Relaxed structures: P42/mnm TaO2(101) on R-3c Al2O3(0001)

3 cells of TaO2(101) on 4 of Al2O3(0001), with [010] along [1-210]; the film is strained by −4.0% and −4.0% in the plane and +5.3% along its normal. The learned potential PET-MAD placed the film on the substrate, for up to three pairs of terminations. DFT then relaxed up to 6 Å on each side of the interface, with the rest of the substrate held and the rest of the film rigid, and the same atoms of each slab alone.

The interface (64 Al, 156 O and 30 Ta atoms), relaxed in r2SCAN+rVV10:
250
Lattice="4.7491 0 0 0 16.4512 0 0 0 43.2" pbc="T T F"
Al 0.001 2.742 6.822
Al 2.375 6.855 6.822
Al 0.001 10.968 6.822
Al 2.375 15.081 6.822
O 3.249 0.062 7.015
O 0.804 1.268 7.015
O 3.071 2.781 7.014
O 0.875 4.175 7.015
O 3.178 5.381 7.015
O 0.697 6.894 7.014
O 3.249 8.288 7.015
O 0.804 9.494 7.015
O 3.071 11.007 7.014
O 0.875 12.4 7.015
O 3.178 13.606 7.015
O 0.697 15.12 7.014
Al 2.375 1.37 7.898
Al 0 5.483 7.898
Al 2.375 9.595 7.898
Al 0 13.708 7.898
Al 0 0 8.161
Al 2.375 4.112 8.161
Al 0 8.225 8.161
Al 2.375 12.338 8.161
O 1.637 0.089 9.162
O 3.853 1.371 9.163
O 1.634 2.649 9.161
O 4.012 4.202 9.162
O 1.478 5.484 9.163
O 4.009 6.762 9.161
O 1.637 8.315 9.162
O 3.853 9.596 9.163
O 1.634 10.875 9.161
O 4.012 12.427 9.162
O 1.478 13.709 9.163
O 4.009 14.988 9.161
Al 0 2.741 10.036
Al 2.375 6.854 10.036
Al 0 10.967 10.036
Al 2.375 15.079 10.036
Al 2.374 1.371 10.493
Al 0 5.484 10.493
Al 2.374 9.597 10.493
Al 0 13.709 10.493
O 0.727 1.482 11.339
O 3.295 2.742 11.339
O 0.727 4.001 11.339
O 3.102 5.595 11.339
O 0.92 6.855 11.339
O 3.102 8.114 11.339
O 0.727 9.708 11.339
O 3.295 10.967 11.339
O 0.727 12.227 11.339
O 3.102 13.821 11.339
O 0.92 15.08 11.339
O 3.102 16.34 11.339
Al 0 0 12.177
Al 2.375 4.113 12.177
Al 0 8.226 12.177
Al 2.375 12.338 12.177
Al 0 2.742 12.66
Al 2.375 6.855 12.66
Al 0 10.967 12.66
Al 2.375 15.08 12.66
O 1.454 0 13.498
O 4.022 1.26 13.498
O 1.647 2.853 13.498
O 3.829 4.113 13.498
O 1.647 5.372 13.498
O 4.022 6.966 13.498
O 1.454 8.226 13.498
O 4.022 9.485 13.498
O 1.647 11.079 13.498
O 3.829 12.338 13.498
O 1.647 13.598 13.498
O 4.022 15.192 13.498
Al 2.375 1.371 14.336
Al 0 5.484 14.336
Al 2.375 9.596 14.336
Al 0 13.709 14.336
Al 0 0 14.818
Al 2.375 4.113 14.818
Al 0 8.226 14.818
Al 2.375 12.338 14.818
O 3.102 0.111 15.656
O 0.92 1.371 15.656
O 3.102 2.631 15.656
O 0.727 4.224 15.656
O 3.295 5.484 15.656
O 0.727 6.743 15.656
O 3.102 8.337 15.656
O 0.92 9.596 15.656
O 3.102 10.856 15.656
O 0.727 12.45 15.656
O 3.295 13.709 15.656
O 0.727 14.969 15.656
Al 0 2.742 16.494
Al 2.375 6.855 16.494
Al 0 10.967 16.494
Al 2.375 15.08 16.494
Al 2.375 1.371 16.977
Al 0 5.484 16.977
Al 2.375 9.596 16.977
Al 0 13.709 16.977
O 4.022 1.482 17.815
O 1.454 2.742 17.815
O 4.022 4.001 17.815
O 1.647 5.595 17.815
O 3.829 6.855 17.815
O 1.647 8.114 17.815
O 4.022 9.708 17.815
O 1.454 10.967 17.815
O 4.022 12.227 17.815
O 1.647 13.821 17.815
O 3.829 15.08 17.815
O 1.647 16.34 17.815
Al 2.37 4.122 18.617
Al 0.005 16.441 18.61
Al 4.746 8.226 18.689
Al 2.38 12.333 18.682
Al 4.732 2.747 19.141
Al 2.365 15.056 19.104
Al 2.361 6.875 19.16
Al 0.029 10.976 19.164
O 0.769 1.281 19.924
O 3.099 5.354 19.933
O 3.121 11.122 19.932
O 3.327 16.418 19.88
O 3.026 2.824 19.976
O 0.73 6.964 20.046
O 3.256 8.249 19.983
O 0.78 9.472 20.02
O 0.933 12.422 20.022
O 3.044 13.645 20.05
O 0.762 15.154 19.972
O 0.866 4.07 20.054
Al 2.45 1.262 20.736
Al 2.442 9.719 20.864
Al 4.652 13.716 20.902
Al 4.696 5.458 21.032
Al 0.077 0.021 21.183
Al 2.329 4.232 21.181
Al 4.693 8.171 21.348
Al 2.401 12.377 21.401
O 1.622 0.231 22.01
O 3.842 1.303 21.973
O 3.814 4.094 22.104
O 1.427 5.43 22.121
O 3.901 6.729 22.059
O 3.824 9.547 22.054
O 1.645 10.917 22.058
O 4.057 12.413 22.072
O 4.16 15.069 22.053
O 1.327 8.137 22.725
Al 0.008 10.9 22.723
Al 2.595 15.42 22.658
O 1.779 13.821 22.826
Al 4.294 2.655 22.926
Al 2.421 6.617 22.933
O 1.258 2.885 23.19
O 2.691 4.93 24.37
O 2.763 15.74 24.405
O 3.51 2.184 24.504
O 3.006 7.414 24.481
Ta 1.551 8.788 24.626
O 2.694 10.187 24.676
O 3.449 12.899 24.793
Ta 1.942 3.265 24.919
Ta 1.973 13.92 24.905
Ta 4.194 0.303 25.441
Ta 4.207 11.161 25.424
Ta 4.019 5.883 25.513
O 1.004 12.367 25.513
O 0.984 1.525 25.58
O 0.793 7.082 25.595
O 0.382 15.012 25.735
O 0.356 4.151 25.767
O 0.324 9.431 25.988
O 2.526 3.037 26.941
O 2.851 0.338 27.031
O 2.535 8.469 27.038
O 2.518 14.052 26.96
O 2.732 5.757 27.111
O 2.788 11.25 27.211
Ta 1.356 1.429 27.543
Ta 1.322 6.958 27.532
Ta 4.047 15.26 27.519
Ta 4.012 4.3 27.559
Ta 3.942 9.713 27.632
Ta 1.388 12.425 27.56
O 0.095 2.562 28.558
O 0.098 8.027 28.611
O 0.079 13.536 28.565
O 0.565 5.299 28.669
O 0.534 10.755 28.698
O 0.587 16.249 28.653
O 2.432 1.515 29.559
O 2.984 4.249 29.562
O 2.432 7.002 29.571
O 2.955 9.736 29.607
O 2.422 12.508 29.589
O 3.001 15.227 29.564
Ta 3.912 2.709 30.333
Ta 1.538 5.445 30.34
Ta 3.912 8.193 30.333
Ta 1.538 10.928 30.34
Ta 3.912 13.677 30.333
Ta 1.538 16.412 30.34
O 0.065 1.093 31.156
O 0.629 3.834 31.16
O 0.065 6.577 31.156
O 0.629 9.318 31.16
O 0.065 12.061 31.156
O 0.629 14.802 31.16
O 2.939 2.659 32.063
O 2.507 5.398 32.07
O 2.939 8.143 32.063
O 2.507 10.882 32.07
O 2.939 13.627 32.063
O 2.507 16.366 32.07
Ta 3.748 1 33.097
Ta 1.698 3.733 33.093
Ta 3.748 6.484 33.097
Ta 1.698 9.217 33.093
Ta 3.748 11.967 33.097
Ta 1.698 14.701 33.093
O 0.388 2.296 33.563
O 0.303 5.03 33.576
O 0.388 7.78 33.563
O 0.303 10.514 33.576
O 0.388 13.264 33.563
O 0.303 15.998 33.576
O 2.556 3.793 35.034
O 2.556 9.277 35.034
O 2.556 14.761 35.034
O 2.886 1.051 35.051
O 2.886 6.534 35.051
O 2.886 12.018 35.051
Ta 1.308 2.233 35.36
Ta 4.135 4.984 35.364
Ta 1.308 7.716 35.36
Ta 4.135 10.468 35.364
Ta 1.308 13.2 35.36
Ta 4.135 15.952 35.364
O 0.543 0.625 36.303
O 0.154 3.37 36.286
O 0.543 6.108 36.303
O 0.154 8.854 36.286
O 0.543 11.592 36.303
O 0.154 14.338 36.286

The strained slab of P42/mnm TaO2(101) alone (60 O and 30 Ta atoms), relaxed in r2SCAN+rVV10:
90
Lattice="4.7491 0 0 0 16.4512 0 0 0 25.6" pbc="T T F"
O 2.516 2.003 6.803
O 2.51 7.489 6.797
O 2.489 12.979 6.807
O 2.302 4.687 7.233
O 2.288 10.171 7.229
O 2.284 15.661 7.215
Ta 3.234 0.631 7.898
Ta 3.235 6.128 7.899
Ta 3.219 11.615 7.891
Ta 1.459 3.064 8.041
Ta 1.457 8.55 8.04
Ta 1.43 14.053 8.046
O 4.672 15.375 8.344
O 0.151 1.557 8.428
O 4.687 4.391 8.364
O 0.15 7.037 8.449
O 4.672 9.857 8.356
O 0.142 12.525 8.43
O 2.654 3.145 9.725
O 2.63 8.655 9.739
O 2.658 14.114 9.703
O 3.013 0.291 9.857
O 3.01 5.775 9.862
O 3.025 11.283 9.869
Ta 1.492 1.548 10.166
Ta 4.186 4.195 10.223
Ta 1.493 7.035 10.169
Ta 4.175 9.701 10.219
Ta 1.484 12.524 10.164
Ta 4.19 15.151 10.223
O 0.116 2.551 11.243
O 0.691 5.32 11.236
O 0.105 8.043 11.235
O 0.701 10.794 11.236
O 0.095 13.495 11.244
O 0.69 16.283 11.238
O 2.471 1.539 12.234
O 3.079 4.267 12.245
O 2.468 7.027 12.236
O 2.461 12.513 12.239
O 3.079 15.232 12.239
O 3.08 9.755 12.254
Ta 3.963 2.703 12.986
Ta 1.589 5.439 12.994
Ta 3.963 8.187 12.986
Ta 1.589 10.923 12.994
Ta 3.963 13.671 12.986
Ta 1.589 16.407 12.994
O 0.116 1.088 13.81
O 0.679 3.829 13.813
O 0.116 6.572 13.81
O 0.679 9.312 13.813
O 0.116 12.055 13.81
O 0.679 14.796 13.813
O 2.99 2.654 14.716
O 2.558 5.393 14.724
O 2.99 8.137 14.716
O 2.558 10.876 14.724
O 2.99 13.621 14.716
O 2.558 16.36 14.724
Ta 1.749 3.728 15.747
Ta 1.749 9.211 15.747
Ta 1.749 14.695 15.747
Ta 3.798 0.994 15.75
Ta 3.798 6.478 15.75
Ta 3.798 11.962 15.75
O 0.439 2.291 16.216
O 0.353 5.025 16.23
O 0.439 7.774 16.216
O 0.353 10.508 16.23
O 0.439 13.258 16.216
O 0.353 15.992 16.23
O 2.937 1.045 17.704
O 2.606 3.788 17.687
O 2.937 6.529 17.704
O 2.606 9.272 17.687
O 2.937 12.012 17.704
O 2.606 14.755 17.687
Ta 1.358 2.227 18.013
Ta 4.185 4.979 18.018
Ta 1.358 7.711 18.013
Ta 4.185 10.463 18.018
Ta 1.358 13.194 18.013
Ta 4.185 15.946 18.018
O 0.205 3.365 18.939
O 0.205 8.848 18.939
O 0.205 14.332 18.939
O 0.594 0.619 18.956
O 0.594 6.103 18.956
O 0.594 11.586 18.956
